Relaxed structures from a DFT study of Si on As's site in BAs (F-43m)

They can include metastable forms, forms that only their symmetry keeps from distorting, and reference structures, such as a clean host or a free molecule. Many lattices were held, and may come from another functional. Learned potentials proposed many of the starting structures, and made any amorphous part.

A supercell with the defect (107 As, 108 B and 1 Si atoms, charge -1), relaxed in r2SCAN:
216
Lattice="0 14.3535 0 -14.3535 0 0 0 0 14.3535" pbc="T T T"
B -9.567 0 -0.001
B -0.006 0 0
B -11.961 2.392 0
B -2.392 2.386 0
B -9.569 4.785 -0.001
B -4.784 4.783 -0.001
B 0 4.784 0
B -11.961 7.177 -0.001
B -7.176 7.178 0
B -2.392 7.179 -0.001
B -9.568 9.57 0
B -4.784 9.576 -0.001
B -11.962 11.962 -0.001
B -7.169 11.962 -0.001
As -13.16 1.194 1.194
As -8.37 1.195 1.195
As -3.597 1.187 1.187
As -10.765 3.588 1.196
As -5.98 3.585 1.195
As -1.198 3.585 1.194
As -13.159 5.981 1.195
As -8.372 5.981 1.195
As -3.588 5.981 1.195
As -10.765 8.373 1.195
As -5.978 8.376 1.193
As -1.197 8.375 1.195
As -13.16 10.766 1.195
As -8.37 10.768 1.193
As -3.579 10.775 1.187
As -1.206 13.148 1.186
As -10.765 13.158 1.195
As -5.971 13.167 1.186
B -11.961 0 2.392
B -2.392 0 2.386
B -9.568 2.391 2.39
B -4.779 2.391 2.39
B 0 2.392 2.392
B -11.961 4.785 2.391
B -7.175 4.784 2.391
B -2.392 4.784 2.391
B -9.569 7.177 2.392
B -4.784 7.178 2.391
B -0.001 7.178 2.39
B -11.962 9.57 2.391
B -7.175 9.57 2.391
B -2.397 9.571 2.39
B -9.568 11.961 2.391
B -4.784 11.962 2.385
B -0.001 11.968 2.39
B -7.175 14.348 2.39
As -10.765 1.196 3.588
As -5.98 1.195 3.586
As -1.198 1.194 3.586
As -13.158 3.587 3.588
As -8.373 3.587 3.588
As -3.589 3.588 3.588
As -10.765 5.98 3.588
As -5.98 5.981 3.588
As -1.197 5.981 3.588
As -13.158 8.373 3.588
As -8.372 8.374 3.588
As -3.588 8.374 3.588
As -10.765 10.766 3.588
As -5.977 10.769 3.584
As -1.198 10.766 3.585
As -13.158 13.157 3.588
As -8.372 13.158 3.588
As -3.588 13.157 3.583
B -9.569 0 4.784
B -4.784 0 4.783
B 0 0.001 4.784
B -11.961 2.392 4.784
B -7.175 2.392 4.783
B -2.392 2.392 4.784
B -9.568 4.784 4.784
B -4.783 4.785 4.784
B 0 4.785 4.784
B -11.961 7.177 4.784
B -7.176 7.177 4.784
B -2.393 7.177 4.784
B -9.568 9.57 4.784
B -4.785 9.57 4.783
B -0.001 9.571 4.783
B -11.961 11.963 4.784
B -7.176 11.961 4.783
B -2.393 11.963 4.783
As -13.159 1.195 5.982
As -8.372 1.195 5.981
As -3.588 1.195 5.981
As -10.765 3.588 5.98
As -5.98 3.588 5.981
As -1.197 3.587 5.981
As -13.158 5.981 5.981
As -8.372 5.981 5.981
As -3.588 5.981 5.981
As -10.765 8.373 5.981
As -5.981 8.373 5.981
As -1.197 8.373 5.981
As -13.158 10.766 5.981
As -8.372 10.766 5.981
As -3.589 10.766 5.98
As -10.765 13.158 5.981
As -5.98 13.157 5.981
As -1.197 13.158 5.981
B -11.961 -0.001 7.177
B -7.176 0.001 7.177
B -2.393 -0.001 7.178
B -9.569 2.392 7.177
B -4.785 2.392 7.177
B -0.001 2.391 7.178
B -11.961 4.784 7.177
B -7.176 4.785 7.177
B -2.393 4.785 7.177
B -9.568 7.177 7.177
B -4.783 7.177 7.176
B 0 7.177 7.177
B -11.961 9.569 7.177
B -7.175 9.571 7.177
B -2.392 9.57 7.177
B -9.569 11.962 7.176
B -4.784 11.962 7.178
B 0 11.961 7.177
As -10.766 1.195 8.374
As -5.979 1.193 8.376
As -1.197 1.194 8.376
As -13.159 3.587 8.374
As -8.372 3.588 8.374
As -3.588 3.588 8.374
As -10.765 5.981 8.373
As -5.981 5.981 8.373
As -1.197 5.98 8.374
As -13.159 8.373 8.374
As -8.372 8.373 8.373
As -3.589 8.373 8.373
As -10.765 10.765 8.374
As -5.98 10.766 8.375
As -1.198 10.767 8.376
As -13.159 13.158 8.373
As -8.373 13.157 8.373
As -3.589 13.157 8.377
B -9.568 0 9.569
B -4.785 0 9.575
B -11.962 2.391 9.57
B -7.176 2.392 9.569
B -2.398 2.39 9.571
B -9.568 4.785 9.569
B -4.785 4.784 9.569
B -0.001 4.783 9.57
B -11.961 7.177 9.569
B -7.175 7.178 9.57
B -2.392 7.177 9.569
B -9.568 9.57 9.57
B -4.779 9.571 9.57
B 0 9.57 9.569
B -11.962 11.961 9.569
B -7.175 11.967 9.57
B -2.392 11.961 9.575
B -0.002 14.347 9.571
As -13.161 1.194 10.766
As -8.37 1.193 10.767
As -3.58 1.187 10.775
As -10.766 3.587 10.766
As -5.977 3.584 10.769
As -1.198 3.584 10.767
As -13.158 5.98 10.766
As -8.372 5.981 10.766
As -3.589 5.98 10.766
As -10.765 8.374 10.766
As -5.98 8.375 10.766
As -1.198 8.375 10.767
As -13.16 10.767 10.768
As -8.371 10.766 10.766
As -3.598 10.775 10.775
As -5.972 13.148 10.775
As -10.765 13.157 10.766
As -1.206 13.166 10.775
B -11.962 -0.001 11.962
B -7.17 0.001 11.961
B -9.568 2.392 11.961
B -4.785 2.386 11.961
B -0.002 2.39 11.967
B -11.961 4.785 11.962
B -7.176 4.784 11.961
B -2.393 4.783 11.962
B -9.569 7.177 11.962
B -4.783 7.178 11.962
B 0 7.178 11.961
B -11.962 9.57 11.961
B -7.175 9.571 11.967
B -2.392 9.575 11.961
B -9.567 11.963 11.962
B -4.763 11.984 11.982
B -0.006 11.961 11.961
B -2.415 14.331 11.983
As -1.206 1.185 13.149
As -5.971 10.775 13.148
As -10.765 1.195 13.158
As -5.971 1.186 13.167
As -13.158 3.588 13.157
As -8.373 3.588 13.158
As -3.589 3.583 13.157
As -10.765 5.981 13.158
As -5.98 5.981 13.158
As -1.197 5.981 13.158
As -13.158 8.373 13.158
As -8.372 8.373 13.157
As -3.588 8.377 13.158
As -10.765 10.766 13.157
As -1.206 10.774 13.167
As -13.163 13.157 13.158
As -8.367 13.158 13.158
Si -3.589 13.156 13.158
B -7.175 2.391 14.347
B -0.001 9.571 14.347
B -2.413 11.983 14.331
B -4.762 14.332 14.331

A supercell with the defect (108 As, 107 B and 1 Si atoms, charge +1), relaxed in r2SCAN:
216
Lattice="0 14.3535 0 -14.3535 0 0 0 0 14.3535" pbc="T T T"
B -9.561 0 0
B -4.792 0 0
Si -0.002 -0.001 0
B -7.177 2.395 0
B -2.431 2.431 0.007
B -4.798 4.798 0.002
B 0 4.792 0
B -11.959 7.177 0
B -7.177 7.177 0
B -2.395 7.177 0
B -9.555 9.555 0.002
B 0 9.561 0
B -11.922 11.922 0.009
B -7.177 11.959 0
As -8.369 1.197 1.198
As -3.601 1.196 1.197
As -10.741 3.613 1.2
As -5.984 3.591 1.197
As -1.198 3.6 1.197
As -13.157 5.984 1.198
As -8.367 5.986 1.198
As -3.592 5.983 1.197
As -10.763 8.369 1.197
As -5.987 8.366 1.198
As -1.198 8.368 1.198
As -3.614 10.739 1.201
As -13.157 10.752 1.198
As -8.37 10.762 1.197
As -10.753 13.156 1.198
As -5.986 13.156 1.198
As -13.04 1.313 1.313
As -1.315 13.038 1.315
B -7.177 0 2.395
B -2.431 0.008 2.431
B -9.561 2.395 2.395
B -4.788 2.396 2.395
B -0.007 2.431 2.431
B -11.958 4.792 2.395
B -7.176 4.787 2.394
B -2.395 4.789 2.395
B -9.567 7.177 2.394
B -4.787 7.176 2.394
B 0 7.177 2.395
B -11.958 9.565 2.396
B -7.177 9.567 2.394
B -2.395 9.561 2.395
B -14.345 11.922 2.432
B -9.565 11.958 2.396
B -4.793 11.958 2.395
B -11.922 14.345 2.431
As -10.74 1.2 3.614
As -5.984 1.197 3.592
As -1.197 1.197 3.601
As -13.154 3.613 3.614
As -8.37 3.592 3.593
As -3.59 3.59 3.59
As -10.762 5.983 3.593
As -5.981 5.981 3.591
As -1.197 5.983 3.592
As -13.157 8.37 3.592
As -8.373 8.372 3.591
As -3.593 8.369 3.593
As -1.201 10.739 3.615
As -10.764 10.763 3.59
As -5.984 10.76 3.593
As -13.157 13.156 3.601
As -8.37 13.156 3.592
As -3.614 13.153 3.614
B -4.798 0.002 4.798
B 0 0 4.792
B -11.958 2.395 4.792
B -7.176 2.394 4.787
B -2.395 2.396 4.788
B -9.567 4.786 4.786
B -4.785 4.786 4.786
B -0.002 4.798 4.798
B -11.959 7.177 4.787
B -7.177 7.177 4.786
B -2.394 7.176 4.787
B -14.351 9.555 4.799
B -9.568 9.568 4.786
B -4.786 9.567 4.786
B -11.958 11.958 4.789
B -7.177 11.959 4.787
B -2.395 11.959 4.793
B -9.555 14.351 4.798
As -13.156 1.197 5.985
As -8.367 1.197 5.987
As -3.592 1.197 5.984
As -10.762 3.592 5.984
As -5.981 3.59 5.981
As -1.197 3.591 5.984
As -13.156 5.987 5.987
As -8.372 5.982 5.982
As -3.591 5.981 5.982
As -10.764 8.372 5.982
As -5.982 8.371 5.982
As -1.198 8.366 5.987
As -13.157 10.762 5.984
As -8.373 10.763 5.982
As -3.593 10.761 5.984
As -10.763 13.156 5.984
As -5.987 13.155 5.987
As -1.198 13.156 5.985
B -11.959 0 7.177
B -7.177 0 7.177
B -2.395 0 7.176
B -9.567 2.395 7.177
B -4.787 2.394 7.176
B 0 2.395 7.177
B -11.959 4.787 7.177
B -7.177 4.786 7.177
B -2.394 4.787 7.176
B -9.568 7.177 7.177
B -4.786 7.177 7.177
B 0 7.177 7.177
B -11.959 9.567 7.177
B -7.177 9.568 7.177
B -2.394 9.567 7.177
B -9.567 11.959 7.176
B -4.787 11.959 7.177
B 0 11.959 7.177
As -10.763 1.197 8.37
As -5.987 1.197 8.367
As -1.198 1.197 8.369
As -13.157 3.591 8.37
As -8.373 3.59 8.373
As -3.593 3.592 8.37
As -10.764 5.981 8.373
As -5.982 5.982 8.372
As -1.198 5.986 8.367
As -13.156 8.367 8.368
As -8.372 8.371 8.372
As -3.591 8.372 8.373
As -10.762 10.761 8.371
As -5.982 10.763 8.373
As -1.197 10.762 8.37
As -13.157 13.156 8.369
As -8.368 13.156 8.367
As -3.592 13.156 8.37
B -9.556 0.002 9.556
B 0 0 9.561
B -11.958 2.396 9.564
B -7.177 2.395 9.567
B -2.395 2.395 9.561
B -14.351 4.798 9.555
B -9.568 4.786 9.568
B -4.786 4.786 9.567
B -11.959 7.176 9.567
B -7.177 7.177 9.568
B -2.394 7.177 9.567
B -9.567 9.567 9.567
B -4.786 9.568 9.568
B -0.002 9.556 9.556
B -11.959 11.959 9.562
B -7.176 11.959 9.567
B -2.396 11.958 9.565
B -4.798 14.351 9.555
As -3.615 1.2 10.74
As -1.201 3.613 10.74
As -13.154 10.74 10.741
As -10.741 13.153 10.741
As -13.157 1.197 10.752
As -8.37 1.197 10.763
As -10.764 3.59 10.764
As -5.984 3.592 10.762
As -13.157 5.984 10.763
As -8.373 5.981 10.764
As -3.593 5.983 10.762
As -10.762 8.37 10.762
As -5.981 8.372 10.764
As -1.197 8.369 10.763
As -8.37 10.761 10.762
As -3.59 10.763 10.764
As -5.984 13.156 10.762
As -1.198 13.156 10.753
B -11.923 0.01 11.923
B -14.344 2.431 11.921
B -0.008 11.923 11.923
B -2.432 14.345 11.922
B -7.177 0 11.959
B -9.565 2.396 11.958
B -4.793 2.395 11.958
B -11.958 4.789 11.958
B -7.177 4.787 11.959
B -2.395 4.792 11.959
B -9.567 7.176 11.959
B -4.787 7.177 11.959
B 0 7.177 11.959
B -11.959 9.561 11.959
B -7.176 9.567 11.959
B -2.395 9.565 11.958
B -9.561 11.959 11.959
B -4.789 11.958 11.958
As -1.314 1.313 13.038
As -13.04 13.04 13.04
As -10.753 1.197 13.157
As -5.985 1.197 13.156
As -13.157 3.601 13.157
As -8.37 3.591 13.157
As -3.614 3.613 13.154
As -10.763 5.983 13.157
As -5.987 5.986 13.156
As -1.198 5.984 13.157
As -13.157 8.368 13.157
As -8.367 8.366 13.156
As -3.592 8.369 13.157
As -10.74 10.74 13.154
As -5.984 10.762 13.157
As -1.197 10.752 13.157
As -8.369 13.156 13.157
As -3.602 13.156 13.157
B -11.923 2.431 14.344
B -2.431 11.922 14.345
B -9.556 4.798 14.351
B -4.798 9.555 14.351
